Relaxed point defects in MgHgTe2 (R3m)

Each is one defect in a periodic cell, named by the atoms that it adds and removes. Nearby atoms may have rearranged, and its site needn't be the most stable one. Unless it was free, the lattice is the bulk crystal's, which may come from another functional.

Sb in place of one Te atom (Hg12Mg12SbTe23, charge +1), loosely relaxed in r2SCAN+rVV10:
48
Lattice="-9.197 2.6549 -7.4349 -2.2992 -9.2923 -7.4349 -11.4962 1.3275 7.4349" pbc="T T T"
Hg -10.97 -3.412 -11.729
Te -13.124 -5.434 -10.158
Sb -10.206 -5.35 -10.029
Mg -4.713 -5.215 -7.466
Mg -16.069 -1.439 -7.474
Mg -18.347 -5.38 -7.358
Mg -13.636 -5.443 -7.385
Mg -11.52 -1.342 -7.407
Mg -6.921 -1.295 -7.412
Mg -9.392 -5.35 -7.298
Mg -9.232 2.588 -7.327
Te -6.966 -6.671 -6.726
Te -18.453 -2.676 -6.683
Te -16.023 -6.652 -6.587
Te -13.784 -2.755 -6.613
Te -9.197 -2.672 -6.638
Te -11.511 1.279 -6.472
Te -11.488 -6.831 -6.32
Hg -7.262 -6.415 -3.982
Hg -17.953 -2.313 -3.987
Hg -16.119 -6.678 -3.762
Hg -9.148 -2.75 -3.821
Hg -13.768 -2.645 -3.788
Hg -4.611 -2.413 -3.82
Hg -16.053 1.275 -3.805
Hg -7.025 1.612 -3.698
Hg -11.365 1.206 -3.578
Hg -11.504 -6.729 -3.482
Te -11.478 -3.998 -2.865
Te -16.121 -3.989 -2.823
Te -6.791 -3.978 -2.82
Te -2.411 -3.831 -2.787
Te -13.775 -0.013 -2.783
Te -18.458 0.095 -2.786
Te -4.726 0.166 -2.792
Te -9.115 -8.056 -2.727
Te -9.094 -0.192 -2.748
Mg -11.508 -3.915 -0.114
Mg -9.166 -0.092 0.027
Mg -4.578 -0.101 -0.003
Mg -13.781 -0.001 0.003
Te -13.856 -5.253 0.529
Te -6.868 -1.446 0.824
Te -16.112 -1.272 0.81
Te -11.507 -1.339 0.857
Te -18.384 2.666 0.88
Hg -11.587 -1.253 3.669
Te -11.572 1.316 4.756

Sb in place of one Te atom (Hg24Mg24SbTe47, charge -1), relaxed in r2SCAN+rVV10:
96
Lattice="13.7954 7.9648 0 13.7954 -7.9648 0 -4.5985 5.3099 -14.8699" pbc="T T T"
Mg 2.311 1.334 -14.867
Mg 6.874 1.336 -14.862
Mg 11.482 1.333 -14.854
Mg -0.009 5.31 -14.861
Mg 4.599 5.287 -14.855
Mg 13.801 5.323 -14.854
Mg 2.298 9.285 -14.855
Mg 6.89 9.282 -14.865
Mg 11.504 9.297 -14.865
Mg 22.977 5.313 -14.848
Te 2.281 3.986 -14.052
Te 4.591 -0.018 -14.047
Te 9.181 0.005 -14.03
Te 13.783 0.004 -14.035
Te -2.312 3.987 -14.03
Te 6.908 3.985 -14.043
Te 11.5 3.993 -14.04
Te 16.093 3.976 -14.033
Te 20.682 3.97 -14.035
Te 4.595 7.952 -14.03
Te 9.203 7.969 -14.044
Te 13.802 7.975 -14.02
Hg 9.16 0.026 -11.163
Hg 13.803 -0.008 -11.177
Hg 4.586 0.211 -11.182
Hg 2.485 3.874 -11.194
Hg 6.709 3.879 -11.174
Hg -2.286 3.984 -11.174
Hg 11.501 3.985 -11.184
Hg 16.1 3.989 -11.178
Hg 20.689 3.995 -11.178
Hg 4.6 7.923 -11.162
Hg 9.202 7.973 -11.188
Hg 13.834 7.993 -11.157
Te 6.862 -1.33 -10.267
Te 0.015 2.694 -10.256
Te 9.19 2.692 -10.27
Te 2.279 6.609 -10.263
Te 6.929 6.617 -10.267
Te 16.125 6.623 -10.254
Te 11.478 -1.315 -10.242
Te 18.395 2.637 -10.243
Te 13.8 2.652 -10.237
Te 11.511 6.648 -10.242
Te 9.198 10.628 -10.239
Sb 4.597 2.652 -10.07
Mg 6.892 -1.327 -7.484
Mg 11.488 -1.326 -7.456
Mg 16.094 -1.33 -7.482
Mg -0.009 2.656 -7.472
Mg 9.193 2.654 -7.491
Mg 13.791 2.651 -7.455
Mg 18.391 2.651 -7.458
Mg 22.986 2.655 -7.456
Mg 6.896 6.638 -7.489
Mg 11.491 6.636 -7.455
Mg 16.088 6.634 -7.469
Mg 4.593 2.653 -7.308
Te 9.188 -2.655 -6.612
Te 13.792 -2.652 -6.611
Te 2.265 1.313 -6.568
Te 6.922 1.313 -6.577
Te 11.488 1.33 -6.614
Te 16.091 1.324 -6.614
Te 20.69 1.324 -6.614
Te 4.599 5.339 -6.572
Te 9.189 5.306 -6.616
Te 13.79 5.304 -6.605
Te 18.39 5.308 -6.612
Te 11.488 9.292 -6.608
Hg 9.197 -2.655 -3.771
Hg 13.79 -2.652 -3.77
Hg 11.493 1.324 -3.774
Hg 16.096 1.33 -3.774
Hg 20.696 1.33 -3.775
Hg 25.285 1.33 -3.767
Hg 9.194 5.307 -3.779
Hg 13.792 5.309 -3.764
Hg 18.399 5.311 -3.771
Hg 18.395 -2.638 -3.74
Hg 2.283 1.324 -3.734
Hg 6.912 1.319 -3.743
Te 11.497 -3.984 -2.795
Te 16.091 -3.976 -2.781
Te 4.595 0.001 -2.787
Te 9.211 -0.009 -2.78
Te 13.799 0.005 -2.798
Te 18.397 0.021 -2.777
Te 22.989 -0.009 -2.797
Te 6.899 3.98 -2.782
Te 11.492 3.977 -2.793
Te 16.098 3.984 -2.794
Te 20.694 3.98 -2.798
Te 13.776 7.957 -2.771
Mg 13.789 0 0.001
Mg 22.987 -0.003 0

Sb in place of one Te atom (Hg24Mg24SbTe47, atomic moments summing to 0.6 μB), relaxed in r2SCAN+rVV10:
96
Lattice="13.7954 7.9648 0 13.7954 -7.9648 0 -4.5985 5.3099 -14.8699" pbc="T T T"
Mg 11.479 1.318 -14.86
Mg -0.018 5.306 -14.862
Mg 4.576 5.29 -14.861
Mg 13.788 5.314 -14.859
Mg 22.981 5.306 -14.861
Mg 2.291 9.281 -14.856
Te 4.578 -0.029 -14.065
Te 9.179 -0.005 -14.029
Te 13.779 -0.002 -14.031
Te -2.315 3.974 -14.029
Te 2.268 3.978 -14.041
Te 6.886 3.967 -14.047
Te 11.486 3.978 -14.04
Te 16.082 3.975 -14.031
Te 20.685 3.97 -14.037
Te 4.591 7.951 -14.03
Te 9.188 7.956 -14.041
Te 13.791 7.967 -14.023
Hg 9.157 -0.015 -11.177
Hg 13.801 -0.016 -11.185
Hg 4.618 0.226 -11.227
Hg 2.499 3.863 -11.194
Hg 6.83 3.909 -11.196
Hg -2.28 3.976 -11.185
Hg 11.517 3.988 -11.201
Hg 16.107 4 -11.189
Hg 20.687 3.99 -11.193
Hg 4.561 7.933 -11.178
Hg 9.204 7.968 -11.201
Hg 13.824 7.991 -11.177
Te 6.849 -1.331 -10.251
Te 0.025 2.688 -10.251
Te 2.269 6.594 -10.25
Te 16.143 6.671 -10.256
Te 11.478 -1.324 -10.231
Te 18.393 2.638 -10.23
Te 9.204 2.658 -10.238
Te 13.803 2.655 -10.228
Te 6.886 6.609 -10.24
Te 11.501 6.643 -10.23
Te 9.191 10.617 -10.23
Sb 4.627 2.683 -10.051
Mg 6.89 -1.338 -7.461
Mg 16.083 -1.333 -7.46
Mg 0.003 2.655 -7.451
Mg 11.489 -1.334 -7.436
Mg 9.199 2.647 -7.44
Mg 18.385 2.647 -7.433
Mg 13.793 2.652 -7.431
Mg 22.991 2.65 -7.433
Mg 6.895 6.637 -7.437
Mg 11.494 6.636 -7.428
Mg 16.097 6.641 -7.449
Mg 4.625 2.672 -7.267
Te 9.188 -2.66 -6.609
Te 13.789 -2.659 -6.603
Te 2.29 1.323 -6.58
Te 6.929 1.301 -6.559
Te 11.497 1.321 -6.605
Te 16.087 1.317 -6.605
Te 20.69 1.326 -6.607
Te 9.192 5.304 -6.609
Te 13.798 5.31 -6.605
Te 18.388 5.303 -6.605
Te 4.594 5.352 -6.557
Te 11.499 9.292 -6.605
Hg 9.194 -2.661 -3.767
Hg 13.789 -2.658 -3.764
Hg 11.494 1.322 -3.764
Hg 16.09 1.324 -3.764
Hg 20.692 1.326 -3.765
Hg 25.288 1.323 -3.762
Hg 9.194 5.304 -3.767
Hg 13.793 5.307 -3.76
Hg 18.392 5.307 -3.764
Hg 18.391 -2.642 -3.719
Hg 2.289 1.323 -3.742
Hg 6.908 1.315 -3.718
Te 11.494 -3.989 -2.8
Te 16.087 -3.983 -2.783
Te 4.591 -0.005 -2.786
Te 9.213 -0.016 -2.78
Te 13.794 -0.005 -2.795
Te 18.392 0.017 -2.776
Te 22.988 -0.01 -2.802
Te 6.898 3.979 -2.78
Te 11.494 3.976 -2.798
Te 16.093 3.978 -2.794
Te 20.689 3.977 -2.804
Te 13.785 7.957 -2.784
Mg 11.473 -4 -0.006
Mg 13.78 -0.012 -0.002
Mg 22.984 -0.023 -0.009
Mg 11.483 3.973 -0.003
Mg 16.091 3.978 0
Mg 20.69 3.984 -0.01

One interstitial H atom (HHg12Mg12Te24, charge +1), loosely relaxed in r2SCAN+rVV10:
49
Lattice="-9.197 2.6549 -7.4349 -2.2992 -9.2923 -7.4349 -11.4962 1.3275 7.4349" pbc="T T T"
Hg -11.504 -3.921 -11.239
Te -13.801 -5.278 -10.298
Te -9.214 -5.284 -10.318
Mg -9.061 -5.201 -7.555
Mg -13.929 -5.2 -7.528
Mg -11.502 -1.304 -7.457
Mg -2.329 -9.284 -7.412
Mg -18.372 -5.307 -7.434
Te -11.493 -6.593 -6.965
Te -18.412 -2.629 -6.67
Te -16.09 -6.625 -6.579
Te -6.897 -6.63 -6.621
Te -13.803 -2.61 -6.599
Te -9.204 -2.617 -6.608
Te -11.52 1.34 -6.614
H -11.473 -6.568 -5.268
Hg -18.409 -2.641 -3.856
Hg -6.875 -6.543 -3.795
Hg -13.873 -2.599 -3.767
Hg -9.109 -2.63 -3.777
Hg -4.547 -2.606 -3.791
Hg -6.859 1.346 -3.803
Hg -11.49 1.355 -3.792
Hg -16.114 -6.545 -3.746
Hg -16.108 1.287 -3.747
Hg -11.496 -6.587 -2.963
Te -9.187 0.034 -2.857
Te -9.124 -7.987 -2.809
Te -2.289 -3.954 -2.812
Te -16.133 -3.927 -2.793
Te -6.853 -3.938 -2.798
Te -11.506 -3.84 -2.806
Te -18.382 -0.029 -2.786
Te -13.778 0.038 -2.796
Te -4.593 0.025 -2.816
Mg -9.198 -0.11 -0.086
Mg -16.099 -3.959 0.005
Mg -11.519 -3.911 0.005
Mg -6.906 -3.947 -0.004
Mg -18.392 0.027 0.012
Mg -13.806 0.023 -0.004
Mg -4.611 0.009 -0.026
Te -13.796 -5.288 0.799
Te -16.096 -1.305 0.82
Te -6.899 -1.303 0.848
Te -18.395 2.687 0.801
Te -11.508 -1.276 0.863
Hg -11.437 -1.356 3.697
Te -11.566 1.313 4.65

One interstitial H atom (HHg24Mg24Te48, charge -1), relaxed in r2SCAN+rVV10:
97
Lattice="13.7954 7.9648 0 13.7954 -7.9648 0 -4.5985 5.3099 -14.8699" pbc="T T T"
Mg 6.859 1.214 -14.857
Mg 11.604 1.358 -14.852
Mg 9.097 5.392 -14.853
Mg 16.13 9.166 -14.863
Mg 11.383 9.32 -14.865
Mg 0.083 5.384 -14.845
Te 14.04 0.139 -14.224
Te 18.397 7.668 -14.223
Te 8.941 8.112 -14.244
Te 9.271 0.042 -14.059
Te 13.718 8.009 -14.062
Te 2.28 3.868 -14.026
Te 6.892 3.884 -14.032
Te -2.212 4.018 -14.032
Te 11.396 4.021 -14.045
Te 15.895 4.096 -13.875
Te 20.888 4.089 -13.893
Te 4.585 7.732 -13.896
Hg 4.596 -0.041 -11.459
Hg 13.801 0 -11.464
Hg 9.147 7.971 -11.482
Hg 9.196 -0.047 -11.218
Hg -2.314 3.988 -11.184
Hg 2.336 3.983 -11.182
Hg 6.869 3.981 -11.181
Hg 11.512 3.995 -11.203
Hg 13.79 7.938 -11.213
Hg 20.75 4.007 -11.055
Hg 4.562 7.892 -11.064
Hg 16.03 4.006 -11.034
Te 11.546 -1.304 -10.281
Te 4.602 2.569 -10.274
Te 9.197 2.631 -10.279
Te 11.428 6.678 -10.319
Te 6.863 -1.274 -10.219
Te 0.007 2.644 -10.244
Te 13.747 2.585 -10.222
Te 18.393 2.644 -10.238
Te 2.21 6.624 -10.213
Te 6.939 6.634 -10.248
Te 16.118 6.696 -10.219
Te 9.234 10.549 -10.228
Mg 11.49 -1.336 -7.484
Mg -0.009 2.645 -7.469
Mg 4.597 2.635 -7.484
Mg 9.186 2.605 -7.508
Mg 18.376 2.64 -7.453
Mg 6.882 6.635 -7.469
Mg 11.506 6.659 -7.531
Mg 6.872 -1.314 -7.435
Mg 16.053 -1.347 -7.425
Mg 13.753 2.623 -7.434
Mg 22.992 2.618 -7.446
Mg 16.09 6.652 -7.431
Te 9.203 5.288 -6.776
Te 9.182 -2.671 -6.651
Te 13.763 -2.676 -6.588
Te 2.296 1.341 -6.596
Te 6.888 1.335 -6.587
Te 11.464 1.296 -6.585
Te 16.072 1.314 -6.599
Te 20.678 1.316 -6.602
Te 4.586 5.294 -6.639
Te 13.78 5.302 -6.646
Te 18.382 5.299 -6.598
Te 11.502 9.279 -6.593
Hg 9.183 5.296 -3.98
Hg 9.194 -2.657 -3.81
Hg 18.388 -2.685 -3.789
Hg 2.31 1.336 -3.754
Hg 16.099 1.318 -3.751
Hg 13.766 5.296 -3.789
Hg 13.775 -2.675 -3.741
Hg 6.882 1.34 -3.734
Hg 11.495 1.316 -3.729
Hg 20.703 1.324 -3.749
Hg 25.29 1.306 -3.739
Hg 18.387 5.301 -3.749
Te 22.994 -0.066 -2.853
Te 11.443 4.001 -2.86
Te 11.477 -4.002 -2.791
Te 16.094 -3.977 -2.787
Te 4.601 -0.007 -2.781
Te 9.185 -0.022 -2.797
Te 13.792 -0.013 -2.786
Te 18.396 -0.022 -2.807
Te 6.932 4.011 -2.849
Te 16.073 3.985 -2.802
Te 20.698 3.976 -2.8
Te 13.813 7.951 -2.806
H 9.199 5.314 -0.496
Mg 22.987 -0.678 -0.108
Mg 7.464 4.318 -0.103
Mg 10.905 4.313 -0.117
Mg 9.174 -0.148 -0.002
Mg 18.271 0.047 -0.013
Mg 0.12 0.052 -0.015

One interstitial H atom (HHg24Mg24Te48, atomic moments summing to 0.6 μB), relaxed in r2SCAN+rVV10:
97
Lattice="13.7954 7.9648 0 13.7954 -7.9648 0 -4.5985 5.3099 -14.8699" pbc="T T T"
Mg 11.498 1.325 -14.859
Mg 16.11 1.342 -14.862
Mg -4.598 5.307 -14.863
Mg 9.189 5.283 -14.855
Mg 6.894 9.293 -14.86
Mg 6.917 1.32 -14.806
Mg 0.004 5.305 -14.844
Mg 4.6 5.339 -14.79
Mg 13.786 5.304 -14.839
Mg 18.386 5.314 -14.847
Mg 11.491 9.284 -14.849
Mg 16.041 9.288 -14.77
Te 13.814 0.007 -14.06
Te 9.188 7.941 -14.061
Te 4.583 0.01 -14.046
Te 9.217 -0.013 -14.006
Te -2.299 3.977 -14.031
Te 2.299 3.993 -13.986
Te 6.893 3.979 -13.987
Te 11.491 3.971 -14.006
Te 16.093 3.99 -14.006
Te 20.691 3.986 -14.035
Te 13.758 7.942 -13.958
Te 4.601 7.993 -13.979
Hg 4.558 0.024 -11.223
Hg 9.207 0.002 -11.176
Hg 13.838 0.024 -11.236
Hg -2.291 3.976 -11.195
Hg 6.894 3.983 -11.152
Hg 11.5 3.973 -11.17
Hg 16.101 3.992 -11.171
Hg 20.686 3.982 -11.2
Hg 9.191 7.915 -11.238
Hg 4.606 7.979 -11.15
Hg 2.297 3.997 -11.149
Hg 13.767 7.948 -11.126
Te 6.866 -1.305 -10.298
Te 11.544 -1.313 -10.292
Te 9.199 10.577 -10.311
Te 0 2.656 -10.203
Te 4.596 2.656 -10.198
Te 9.201 2.651 -10.201
Te 13.808 2.656 -10.212
Te 18.402 2.671 -10.192
Te 6.901 6.637 -10.195
Te 11.472 6.62 -10.186
Te 16.096 6.643 -10.197
Te 2.308 6.652 -10.197
Mg 6.806 -1.271 -7.529
Mg 11.603 -1.272 -7.522
Mg 22.992 2.542 -7.538
Mg 16.106 -1.324 -7.407
Mg -0.002 2.653 -7.417
Mg 4.607 2.656 -7.405
Mg 9.196 2.652 -7.416
Mg 13.802 2.658 -7.418
Mg 18.402 2.665 -7.404
Mg 11.498 6.641 -7.398
Mg 16.11 6.636 -7.405
Mg 6.903 6.652 -7.404
Te 9.203 -2.656 -7.192
Te 13.807 -2.659 -6.573
Te 2.302 1.331 -6.583
Te 6.906 1.328 -6.555
Te 11.5 1.332 -6.572
Te 16.101 1.332 -6.579
Te 4.609 5.312 -6.579
Te 9.198 5.308 -6.585
Te 13.803 5.312 -6.587
Te 11.498 9.298 -6.562
Te 20.697 1.338 -6.548
Te 18.405 5.313 -6.548
H 9.14 -2.677 -5.287
Hg 9.191 5.301 -3.752
Hg 13.798 -2.65 -3.734
Hg 18.396 -2.67 -3.74
Hg 2.286 1.328 -3.746
Hg 6.907 1.309 -3.709
Hg 11.509 1.327 -3.73
Hg 16.097 1.333 -3.742
Hg 20.684 1.295 -3.7
Hg 25.275 1.345 -3.715
Hg 13.779 5.317 -3.747
Hg 18.365 5.327 -3.703
Hg 9.127 -2.684 -3.446
Te 16.097 -3.987 -2.78
Te 4.593 0.014 -2.767
Te 13.804 -0.003 -2.776
Te 18.373 -0.019 -2.763
Te 22.998 -0.013 -2.771
Te 6.903 3.982 -2.78
Te 11.493 3.985 -2.781
Te 16.072 3.981 -2.772
Te 13.793 7.965 -2.783
Te 11.549 -3.998 -2.708
Te 9.213 0.062 -2.691
Te 20.575 3.916 -2.669

One interstitial Li atom (Hg12LiMg12Te24, charge -1, atomic moments summing to 1.2 μB), relaxed in r2SCAN+rVV10:
49
Lattice="-9.197 2.6549 -7.4349 -2.2992 -9.2923 -7.4349 -11.4962 1.3275 7.4349" pbc="T T T"
Hg -11.658 -4.038 -11.17
Te -9.347 -5.446 -10.351
Te -13.97 -5.238 -10.21
Mg -9.231 -5.334 -7.599
Mg -13.764 -5.292 -7.451
Mg -18.386 -5.291 -7.409
Mg -15.994 -1.263 -7.351
Mg -11.408 -1.279 -7.424
Te -6.836 -6.522 -6.814
Te -9.072 -2.667 -6.778
Te -18.33 -2.615 -6.656
Te -16.076 -6.617 -6.602
Te -11.48 -6.614 -6.568
Te -13.692 -2.631 -6.601
Te -11.464 1.353 -6.522
Li -6.885 -3.994 -5.408
Hg -7.208 -6.563 -3.777
Hg -16.12 -6.522 -3.752
Hg -9.294 -2.955 -3.768
Hg -18.57 -2.797 -3.806
Hg -13.753 -2.567 -3.768
Hg -7.058 1.133 -3.777
Hg -16.051 1.319 -3.753
Hg -11.665 -6.722 -3.718
Hg -11.397 1.421 -3.611
Hg -4.355 -2.564 -3.537
Te -16.109 -3.866 -2.905
Te -18.316 -0.114 -2.899
Te -2.152 -4.048 -2.778
Te -9.273 -0.183 -2.782
Te -13.761 0.044 -2.769
Te -4.613 0.103 -2.805
Te -9.42 -8.057 -2.713
Te -11.682 -4.107 -2.713
Te -6.706 -3.841 -2.664
Mg -15.981 -3.942 -0.153
Mg -18.306 0.062 -0.146
Mg -13.787 -7.947 0.005
Mg -11.478 -3.975 0.033
Mg -13.781 0.018 0.015
Mg -9.169 0.032 -0.012
Mg -4.521 0.049 -0.01
Te -11.475 -1.305 0.834
Te -6.833 -1.243 0.847
Te -18.384 2.656 0.826
Te -13.778 -5.29 0.853
Te -16.082 -1.324 0.909
Hg -11.367 -1.359 3.686
Te -11.647 1.257 4.658

One interstitial Li atom (Hg24LiMg24Te48, charge +1), relaxed in r2SCAN+rVV10:
97
Lattice="13.7954 7.9648 0 13.7954 -7.9648 0 -4.5985 5.3099 -14.8699" pbc="T T T"
Mg 6.903 1.324 -14.852
Mg 9.199 -2.66 -14.844
Mg 2.3 1.331 -14.838
Mg 11.499 1.328 -14.829
Mg 16.095 1.331 -14.762
Mg -0.004 5.31 -14.831
Mg 4.6 5.31 -14.839
Mg 9.211 5.311 -14.849
Mg 13.803 5.321 -14.828
Mg 18.403 5.315 -14.824
Mg 6.915 9.296 -14.819
Mg 11.508 9.296 -14.843
Te 4.603 0.006 -14.02
Te 9.199 -0.006 -14.026
Te 13.795 -0.003 -14
Te -2.3 3.982 -14.015
Te 2.298 3.989 -14.024
Te 6.905 3.983 -14.044
Te 11.509 3.986 -14.021
Te 16.102 3.993 -14.008
Te 20.699 3.987 -14.002
Te 4.61 7.966 -14.018
Te 9.217 7.962 -14.017
Te 13.8 7.971 -14
Hg 4.597 -0.013 -11.185
Hg 9.204 -0.016 -11.189
Hg 13.802 0.001 -11.155
Hg -2.298 3.984 -11.178
Hg 2.282 3.99 -11.187
Hg 6.902 3.984 -11.209
Hg 11.52 3.992 -11.184
Hg 16.099 3.985 -11.162
Hg 20.7 3.988 -11.161
Hg 4.59 7.98 -11.173
Hg 9.221 7.979 -11.183
Hg 13.796 7.968 -11.163
Te 6.901 -1.312 -10.2
Te 11.502 -1.328 -10.209
Te -0.001 2.658 -10.207
Te 4.602 2.66 -10.247
Te 9.202 2.658 -10.249
Te 13.803 2.655 -10.203
Te 18.4 2.66 -10.204
Te 2.315 6.631 -10.196
Te 6.907 6.638 -10.245
Te 11.492 6.631 -10.194
Te 16.096 6.639 -10.207
Te 9.202 10.623 -10.205
Mg 4.533 2.624 -7.493
Mg 9.255 2.626 -7.494
Mg 6.903 6.703 -7.49
Mg 6.898 -1.324 -7.415
Mg 11.516 -1.332 -7.419
Mg 16.098 -1.328 -7.41
Mg -0.019 2.643 -7.419
Mg 13.812 2.642 -7.415
Mg 18.4 2.675 -7.415
Mg 22.99 2.675 -7.418
Mg 11.49 6.631 -7.409
Mg 16.075 6.629 -7.418
Te 13.814 -2.67 -6.58
Te 9.202 -2.631 -6.582
Te 2.281 1.319 -6.579
Te 11.509 1.322 -6.579
Te 16.12 1.321 -6.579
Te 20.695 1.343 -6.577
Te 6.894 1.379 -6.557
Te 13.777 5.293 -6.576
Te 18.39 5.334 -6.578
Te 11.473 9.281 -6.58
Te 4.642 5.289 -6.548
Te 9.155 5.284 -6.537
Li 6.89 3.989 -5.457
Hg 9.207 -2.666 -3.751
Hg 11.521 1.318 -3.752
Hg 13.799 -2.65 -3.749
Hg 2.289 1.33 -3.749
Hg 16.094 1.339 -3.748
Hg 25.313 1.339 -3.75
Hg 20.702 1.353 -3.75
Hg 13.824 5.321 -3.746
Hg 18.401 5.302 -3.747
Hg 18.353 -2.608 -3.624
Hg 6.899 1.25 -3.641
Hg 9.296 5.36 -3.608
Te 11.508 -3.979 -2.779
Te 16.093 -3.992 -2.764
Te 4.576 -0.003 -2.766
Te 9.227 -0.005 -2.773
Te 13.814 -0.003 -2.776
Te 18.409 0.033 -2.763
Te 22.994 0.034 -2.759
Te 11.536 3.963 -2.756
Te 16.109 3.983 -2.771
Te 20.702 3.995 -2.767
Te 13.798 7.965 -2.771
Te 6.917 3.984 -2.717

One interstitial Zn atom (Hg24Mg24Te48Zn, charge +2), relaxed in r2SCAN+rVV10:
97
Lattice="13.7954 7.9648 0 13.7954 -7.9648 0 -4.5985 5.3099 -14.8699" pbc="T T T"
Mg 6.953 9.335 -14.862
Mg 9.207 -2.629 -14.834
Mg 2.303 1.348 -14.839
Mg 6.905 1.35 -14.834
Mg 11.504 1.352 -14.836
Mg 0.002 5.334 -14.822
Mg 9.213 5.334 -14.823
Mg 13.796 5.34 -14.848
Mg 18.399 5.344 -14.824
Mg 11.503 9.314 -14.838
Te 4.606 8.002 -14.06
Te 4.605 0.033 -14.028
Te 9.206 0.025 -14.029
Te 13.8 0.024 -14.031
Te -2.298 4.002 -14.037
Te 2.305 4.006 -14.048
Te 6.906 4.008 -14.042
Te 11.512 4.002 -14.027
Te 16.096 4.014 -14.047
Te 20.7 4.014 -14.042
Te 9.214 7.986 -14.016
Te 13.802 7.991 -14.031
Hg 4.609 0.002 -11.198
Hg 9.219 0.023 -11.193
Hg 13.766 0.064 -11.203
Hg 2.323 3.937 -11.227
Hg 6.884 3.93 -11.218
Hg -2.283 4.002 -11.208
Hg 11.489 4.014 -11.196
Hg 16.033 4.012 -11.221
Hg 20.765 4.029 -11.218
Hg 9.251 8.03 -11.184
Hg 13.816 7.996 -11.194
Hg 4.609 8 -10.686
Te 18.404 2.764 -10.262
Te 2.255 6.616 -10.265
Te 6.967 6.614 -10.262
Te 6.917 -1.298 -10.233
Te 11.51 -1.314 -10.236
Te 0.009 2.68 -10.234
Te 4.602 2.653 -10.217
Te 9.207 2.675 -10.232
Te 13.785 2.687 -10.213
Te 11.523 6.663 -10.233
Te 16.104 6.653 -10.241
Te 9.22 10.66 -10.213
Mg 6.87 -1.296 -7.453
Mg 11.54 -1.307 -7.454
Mg 16.119 -1.333 -7.479
Mg 18.403 2.719 -7.472
Mg 16.075 6.647 -7.464
Mg 6.936 6.686 -7.475
Mg 11.506 6.697 -7.453
Mg 0.012 2.69 -7.449
Mg 4.585 2.663 -7.43
Mg 9.212 2.68 -7.449
Mg 13.842 2.655 -7.429
Mg 22.992 2.728 -7.428
Te 9.202 -2.57 -6.611
Te 13.828 -2.632 -6.596
Te 2.29 1.332 -6.611
Te 16.141 1.324 -6.637
Te 6.905 1.361 -6.638
Te 11.52 1.352 -6.648
Te 20.699 1.377 -6.636
Te 4.644 5.329 -6.628
Te 9.22 5.343 -6.648
Te 13.778 5.318 -6.607
Te 18.378 5.352 -6.595
Te 11.494 9.349 -6.621
Hg 18.156 -2.457 -3.851
Hg 6.741 1.271 -3.85
Hg 11.669 1.272 -3.86
Hg 9.21 5.525 -3.864
Hg 9.223 -2.838 -3.824
Hg 13.868 -2.643 -3.778
Hg 2.275 1.312 -3.8
Hg 16.132 1.299 -3.823
Hg 20.735 1.43 -3.825
Hg 25.255 1.412 -3.815
Hg 18.36 5.327 -3.776
Hg 14.114 5.531 -3.843
Te 16.123 -4.01 -2.768
Te 11.556 -3.927 -2.765
Te 13.869 -0.006 -2.752
Te 9.206 0.108 -2.816
Te 18.462 0.083 -2.778
Te 22.993 0.103 -2.758
Te 16.112 3.942 -2.769
Te 6.956 3.987 -2.817
Te 11.46 3.985 -2.808
Te 20.675 4.051 -2.769
Te 13.746 8.05 -2.763
Te 4.541 -0.006 -2.747
Zn 9.223 2.736 -1.921
Mg 20.658 -3.934 -0.003
Mg 9.203 -0.007 -0.008

One interstitial Cu atom (CuHg12Mg12Te24, charge -1), relaxed in r2SCAN+rVV10:
49
Lattice="-9.197 2.6549 -7.4349 -2.2992 -9.2923 -7.4349 -11.4962 1.3275 7.4349" pbc="T T T"
Hg -11.442 -3.976 -11.31
Te -13.704 -5.292 -10.304
Te -9.139 -5.156 -10.204
Mg -18.445 -5.153 -7.457
Mg -13.653 -5.122 -7.513
Mg -22.887 -5.27 -7.406
Mg -9.182 -5.228 -7.418
Mg -16.099 -1.317 -7.387
Mg -11.446 -1.192 -7.399
Te -16.032 -6.348 -7.108
Te -11.466 -6.557 -6.575
Te -6.869 -6.563 -6.618
Te -9.149 -2.552 -6.59
Te -13.725 -2.522 -6.566
Te -11.467 1.449 -6.585
Te -18.379 -2.575 -6.457
Hg -6.84 -6.727 -3.801
Hg -9.223 -2.539 -3.757
Hg -11.476 -6.548 -3.699
Hg -13.983 -2.742 -3.67
Hg -16.109 1.337 -3.667
Hg -11.619 1.305 -3.74
Hg -6.957 1.445 -3.551
Hg -18.088 -2.677 -3.529
Hg -4.89 -2.475 -3.301
Te -16.044 -4.456 -2.987
Te -9.215 -7.915 -2.834
Te -7.041 -4.072 -2.752
Te -2.327 -3.996 -2.786
Te -11.5 -3.876 -2.8
Te -13.85 -0.074 -2.759
Te -18.42 0.015 -2.735
Te -9.267 0.076 -2.743
Te -4.629 0.199 -2.688
Mg -16.049 -4.031 -0.239
Mg -11.4 -3.917 -0.011
Mg -18.291 0.079 0.064
Mg -13.805 0.148 0.083
Mg -9.197 0.065 0.056
Mg -4.65 0.052 0.067
Te -13.725 -5.243 0.764
Te -16.069 -1.451 0.818
Te -11.477 -1.295 0.878
Te -6.918 -1.305 0.898
Te -18.333 2.706 0.968
Cu -14.159 -1.214 2.582
Hg -13.807 1.254 2.749
Hg -11.439 -1.086 3.818
Te -11.524 1.578 4.706
